Relaxed point defects in SmPt3Cu2 (P6/mmm)

Each is one defect in a periodic cell, named by the atoms that it adds and removes. Nearby atoms may have rearranged, and its site needn't be the most stable one. Unless it was free, the lattice is the bulk crystal's, which may come from another functional.

One Cu vacancy (Cu17Pt27Sm9), relaxed in r2SCAN:
53
Lattice="0 9.3028 0 8.0565 -4.6514 0 0 0 -12.1713" pbc="T T T"
Pt 6.731 -2.316 -10.223
Pt 1.325 2.336 -10.223
Pt 0 4.631 -10.223
Pt 4.037 -2.311 -10.128
Pt 2.669 0 -10.128
Pt 4.02 2.34 -10.128
Pt 6.705 2.311 -10.128
Pt 5.388 4.652 -10.128
Pt 1.351 6.962 -10.128
Cu 0 3.101 -8.158
Cu 5.423 -3.071 -8.128
Cu 2.686 -1.55 -8.101
Sm 5.332 0.023 -8.116
Cu 2.634 1.58 -8.128
Cu 5.371 3.101 -8.101
Sm 2.725 4.674 -8.116
Cu 0 6.142 -8.128
Sm 0 9.258 -8.116
Pt 4.041 -2.321 -6.086
Pt 6.726 -2.318 -6.086
Pt 2.675 0.009 -6.086
Pt 1.33 2.333 -6.086
Pt 4.015 2.331 -6.086
Pt 6.716 2.312 -6.086
Pt 0 4.637 -6.086
Pt 5.382 4.66 -6.086
Pt 1.341 6.964 -6.086
Cu 2.686 -1.55 -4.07
Sm 5.332 0.023 -4.055
Cu 5.371 3.101 -4.07
Sm 2.725 4.674 -4.055
Sm 0 9.258 -4.055
Cu 5.423 -3.071 -4.043
Cu 2.634 1.58 -4.043
Cu 0 3.101 -4.014
Cu 0 6.142 -4.043
Pt 4.037 -2.311 -2.044
Pt 2.669 0 -2.044
Pt 4.02 2.34 -2.044
Pt 6.705 2.311 -2.044
Pt 5.388 4.652 -2.044
Pt 1.351 6.962 -2.044
Pt 6.731 -2.316 -1.948
Pt 1.325 2.336 -1.948
Pt 0 4.631 -1.948
Cu 2.686 -1.55 0
Sm 5.564 -0.112 0
Sm 0 0.223 0
Cu 2.785 1.493 0
Cu 5.371 3.101 0
Sm 2.492 4.54 0
Cu 5.272 6.145 0
Cu 0 6.317 0
